Relaxed structures from a DFT study of interstitial Na in InAl7N8 (Cm)

They can include metastable forms and reference structures, such as a clean host or a free molecule. Learned potentials proposed many of the starting structures, and made any amorphous part.

A periodic cell (Al28In4N32Na, net moment 1 μB), relaxed in HSE06:
65
Lattice="-5.0701 6.3149 5.4776 5.0701 6.3149 -5.4776 -5.1002 6.3149 -5.4806" pbc="T T T"
Al -0.034 10.99 -8.146
N -0.693 9.432 -7.357
Al -2.56 9.528 -7.334
Al -2.513 12.623 -7.31
N -0.595 12.606 -7.306
Al -2.624 15.774 -7.328
Na -4.2 7.849 -6.35
N -2.896 6.351 -5.48
N 2.164 9.459 -5.469
N -2.981 12.611 -5.482
Al -0.036 12.609 -5.469
Al -5.121 15.801 -5.451
N -3.149 15.764 -5.469
Al -0.047 6.304 -5.441
N -3.167 9.499 -5.438
In 0.048 9.467 -5.424
N -5.704 7.898 -4.552
Al -2.574 14.196 -4.557
Al 2.57 7.845 -4.54
Al -2.476 7.895 -4.471
Al -2.522 11.052 -4.521
N -5.742 14.296 -4.48
N -0.617 7.777 -4.449
N -5.791 11.009 -4.441
N -0.638 11.161 -4.444
N -5.933 17.062 -4.279
Al -5.097 7.868 -2.78
N -3.19 4.707 -2.728
Al -0.041 4.742 -2.723
N 1.854 4.764 -2.686
N -3.185 7.897 -2.714
Al 0 7.856 -2.713
N 1.917 7.859 -2.725
Al -5.081 11.032 -2.73
N -3.178 11.026 -2.722
Al -0.016 11.087 -2.654
Al -5.098 14.221 -2.732
N -3.19 14.225 -2.738
N -0.73 6.299 -1.962
N -5.805 9.45 -2.039
N -0.74 12.706 -1.991
Al -7.525 12.577 -1.857
Al -2.511 3.143 -1.846
N -0.589 3.143 -1.827
Al -2.615 6.304 -1.835
N -0.601 9.431 -1.831
Al -2.507 9.458 -1.833
N -5.63 12.614 -1.828
Al -2.611 12.635 -1.841
In -5.102 9.475 -0.09
N -3.163 6.31 0.011
In 0.023 6.323 -0.027
N -3.012 9.45 -0.022
In -0.072 12.25 0.037
N -3.161 12.603 0.018
Al -0.168 3.248 0.106
N -5.773 7.787 0.892
Al -2.52 7.897 0.922
Al -7.622 11.055 0.922
Al -2.562 4.753 0.953
Al -2.639 11.004 0.979
N -5.73 11.129 1
Al -5.175 7.889 2.578
N -3.169 7.887 2.715
N -3.163 4.743 2.751

A periodic cell (Al28In4N32Na, charge +1), relaxed in DD-RSH-CAM:
65
Lattice="-5.0701 6.3149 5.4776 5.0701 6.3149 -5.4776 -5.1002 6.3149 -5.4806" pbc="T T T"
Al -0.024 11.063 -8.231
N -0.631 9.493 -7.493
Al 2.432 9.493 -7.44
Al -2.539 9.493 -7.286
Al -2.529 12.608 -7.272
N -0.614 12.603 -7.255
Al -2.606 15.808 -7.275
In -5.071 6.388 -5.461
N -2.96 6.351 -5.452
In -0.09 9.493 -5.493
N 2.169 9.493 -5.485
In -5.071 12.597 -5.461
N -2.961 12.635 -5.452
Al 0.005 6.3 -5.424
N -2.646 9.493 -5.434
Al -5.113 15.807 -5.427
N -3.158 15.808 -5.437
Al 2.411 7.819 -4.457
Al -2.354 7.858 -4.533
Al -2.355 11.128 -4.533
Al -2.537 14.222 -4.537
N -5.74 14.314 -4.485
N -5.74 17.301 -4.486
N -0.496 7.762 -4.422
N -5.868 8.008 -4.419
N -5.868 10.978 -4.418
N -0.496 11.225 -4.421
Na -4.2 9.493 -4.027
Al -5.094 14.237 -2.753
N -3.201 4.779 -2.745
Al -0.027 4.764 -2.715
N 1.9 4.751 -2.7
N -3.196 7.928 -2.739
Al 0.012 7.883 -2.656
N -3.196 11.058 -2.739
Al 0.012 11.103 -2.655
N -3.201 14.206 -2.745
Al -5.191 7.839 -2.649
N 1.909 7.88 -2.642
Al -5.19 11.146 -2.649
N -5.776 9.493 -1.96
N -0.707 3.178 -1.866
N -0.71 6.32 -1.929
N -0.709 12.666 -1.929
Al -2.595 6.346 -1.829
Al -2.483 9.493 -1.8
N -0.574 9.493 -1.802
Al -2.595 12.639 -1.829
Al -7.599 12.693 -1.794
N -5.684 12.697 -1.777
Al -0.98 3.178 -0.039
N -3.15 6.38 0.019
In -5.055 9.493 0.007
N -2.952 9.493 0.013
N -3.149 12.605 0.019
Al -5.065 6.371 0.054
Al -7.607 11.079 0.941
Al -2.659 4.852 1.022
N -5.734 7.815 1.014
Al -2.514 7.934 0.964
Al -2.514 11.051 0.965
N -5.734 11.17 1.014
N -3.161 4.792 2.836
Al -5.097 7.907 2.762
N -3.17 7.921 2.777

A periodic cell (Al28In4N32Na, net moment 1 μB), relaxed in DD-RSH-CAM:
65
Lattice="-5.0701 6.3149 5.4776 5.0701 6.3149 -5.4776 -5.1002 6.3149 -5.4806" pbc="T T T"
Al -0.035 10.992 -8.15
N -0.694 9.435 -7.365
Al -2.559 9.527 -7.335
Al -2.514 12.623 -7.309
N -0.596 12.607 -7.304
Al -2.622 15.773 -7.329
Na -4.199 7.853 -6.349
N -2.903 6.348 -5.48
N 2.162 9.46 -5.47
N -2.982 12.611 -5.482
Al -0.036 12.611 -5.466
Al -5.122 15.8 -5.451
N -3.146 15.762 -5.469
Al -0.048 6.304 -5.441
N -3.164 9.497 -5.439
In 0.043 9.465 -5.428
Al -2.57 14.193 -4.557
Al 2.57 7.849 -4.54
N -5.707 7.905 -4.546
Al -2.477 7.89 -4.471
Al -2.523 11.052 -4.522
N -5.743 14.299 -4.478
N -0.62 7.774 -4.45
N -5.791 11.003 -4.442
N -0.641 11.162 -4.446
N -5.926 17.07 -4.286
Al -5.096 7.871 -2.777
N -3.19 4.708 -2.728
Al -0.038 4.743 -2.725
N 1.857 4.763 -2.689
N -3.185 7.896 -2.714
Al -0.002 7.854 -2.717
N 1.916 7.859 -2.724
Al -5.083 11.031 -2.733
N -3.179 11.026 -2.722
Al -0.015 11.085 -2.659
Al -5.099 14.221 -2.733
N -3.191 14.223 -2.738
N -0.728 6.298 -1.965
N -5.803 9.451 -2.038
N -0.739 12.701 -1.991
Al -7.526 12.575 -1.855
Al -2.512 3.142 -1.845
N -0.591 3.145 -1.829
Al -2.612 6.304 -1.834
N -0.602 9.43 -1.832
Al -2.507 9.457 -1.832
N -5.633 12.613 -1.829
Al -2.61 12.634 -1.842
In -5.103 9.472 -0.085
N -3.162 6.31 0.012
In 0.019 6.323 -0.025
N -3.01 9.451 -0.02
In -0.076 12.268 0.036
N -3.158 12.604 0.018
Al -0.167 3.245 0.104
N -5.771 7.784 0.9
Al -2.52 7.899 0.925
Al -7.619 11.056 0.922
Al -2.559 4.752 0.953
Al -2.632 11.004 0.978
N -5.73 11.132 1
Al -5.176 7.884 2.585
N -3.162 4.741 2.749
N -3.169 7.886 2.718

A periodic cell (Al28In4N32Na, charge -1), relaxed in DD-RSH-CAM:
65
Lattice="-5.0701 6.3149 5.4776 5.0701 6.3149 -5.4776 -5.1002 6.3149 -5.4806" pbc="T T T"
Al -0.102 11.003 -8.207
Al -2.758 9.525 -7.326
N -0.814 9.47 -7.317
Al -2.487 12.611 -7.253
N -0.604 12.567 -7.243
Na 0.776 10.343 -5.985
N -3.572 9.717 -5.596
Al 0.204 6.302 -5.459
In -5.077 12.657 -5.493
N -3.139 6.34 -5.449
Al -0.109 12.627 -5.394
N -2.983 12.677 -5.442
Al -5.095 15.763 -5.428
N -3.153 15.832 -5.399
In -1.102 8.926 -5.107
N 0.469 7.817 -4.497
Al 2.327 7.911 -4.526
Al -3.367 8.037 -4.521
Al -2.664 11.068 -4.538
N -0.726 11.077 -4.506
Al -2.556 14.24 -4.515
N -5.741 17.193 -4.451
N -5.49 7.98 -4.428
N -5.724 11.088 -4.352
N -5.746 14.321 -4.435
Al -0.014 4.81 -2.772
N 1.895 4.812 -2.773
Al -0.018 11.029 -2.781
N -3.219 4.708 -2.675
Al 0.188 7.876 -2.691
N -3.181 11.01 -2.708
Al -5.078 11.074 -2.661
N -3.201 14.221 -2.709
Al -5.138 14.26 -2.656
Al -5.211 7.903 -2.608
N -3.323 7.9 -2.584
N 2.105 7.895 -2.542
N -0.692 12.622 -2.058
N -0.56 3.174 -2.012
N -0.716 6.364 -1.98
Al -2.398 3.123 -1.911
N -5.788 9.532 -1.9
Al -2.554 12.599 -1.901
Al -2.631 6.336 -1.816
Al -2.492 9.426 -1.844
N -0.543 9.444 -1.811
Al -7.645 9.519 -1.751
Al -7.602 12.66 -1.746
N -5.652 12.663 -1.738
N -2.917 12.492 -0.07
In -0.167 12.562 -0.062
N -2.419 3.189 -0.019
Al -0.404 3.251 0.001
N -2.956 9.425 0.013
In -5.059 9.515 0.039
N -3.179 6.265 0.065
Al -2.487 10.984 0.937
N -5.75 7.805 0.987
Al -2.522 7.868 0.967
Al -7.647 11.141 0.969
N -5.742 11.259 0.972
Al -2.433 4.772 1.06
Al -5.062 7.874 2.708
N -3.17 4.758 2.805
N -3.169 7.872 2.76

A periodic cell (Al28In4N32Na, net moment 1 μB), relaxed in DD-RSH-CAM:
65
Lattice="-5.0701 6.3149 5.4776 5.0701 6.3149 -5.4776 -5.1002 6.3149 -5.4806" pbc="T T T"
Al -0.14 11.126 -8.132
N -0.725 9.472 -7.441
Al -2.624 9.471 -7.285
Al -2.545 12.669 -7.279
N -0.629 12.678 -7.259
N -2.958 6.301 -5.46
N 1.903 6.357 -5.465
In 0.005 9.471 -5.475
N 2.112 9.471 -5.474
N -2.958 12.642 -5.46
In -5.078 12.689 -5.468
In -5.078 18.884 -5.468
Al -0.014 6.353 -5.431
Al -5.127 9.471 -5.436
N -3.169 9.471 -5.446
Al -0.014 12.59 -5.431
N -2.646 15.786 -5.44
N -0.677 7.794 -4.465
Al -2.55 7.886 -4.542
Al 2.542 7.912 -4.521
N -5.756 7.978 -4.496
N -5.755 10.965 -4.496
Al -2.55 11.057 -4.542
N -0.677 11.149 -4.465
Al -2.363 14.148 -4.538
N -5.89 14.303 -4.419
N -5.89 17.27 -4.419
Na -4.211 15.786 -4.039
Al -5.115 7.9 -2.764
N -3.222 7.87 -2.754
Al -5.115 11.043 -2.764
N -3.222 11.073 -2.754
N -3.212 4.719 -2.747
Al -0.008 4.768 -2.66
Al -0.045 7.885 -2.716
N 1.884 7.896 -2.708
Al -0.045 11.058 -2.715
Al -5.21 14.132 -2.655
N -3.212 14.224 -2.747
N 1.888 4.771 -2.648
N -5.727 9.471 -2.03
Al -2.661 9.472 -1.97
N -0.736 6.328 -1.935
N -0.735 9.471 -1.881
N -0.737 12.614 -1.935
Al -2.495 3.157 -1.808
N -0.587 3.157 -1.807
Al -2.618 6.302 -1.837
Al -7.629 9.472 -1.816
Al -7.615 12.589 -1.801
N -5.699 12.58 -1.781
Al -2.618 12.641 -1.837
Al -0.987 9.472 -0.051
N -3.167 6.271 0.012
In -5.173 9.472 -0.024
N -2.91 9.472 -0.022
Al -7.433 11.109 0.939
Al -2.528 4.716 0.956
Al -2.677 7.805 1.014
Al -2.678 11.138 1.014
N -5.578 7.735 1.052
N -5.578 11.208 1.052
N -3.186 4.732 2.77
Al -5.078 7.86 2.818
N -3.183 7.858 2.829
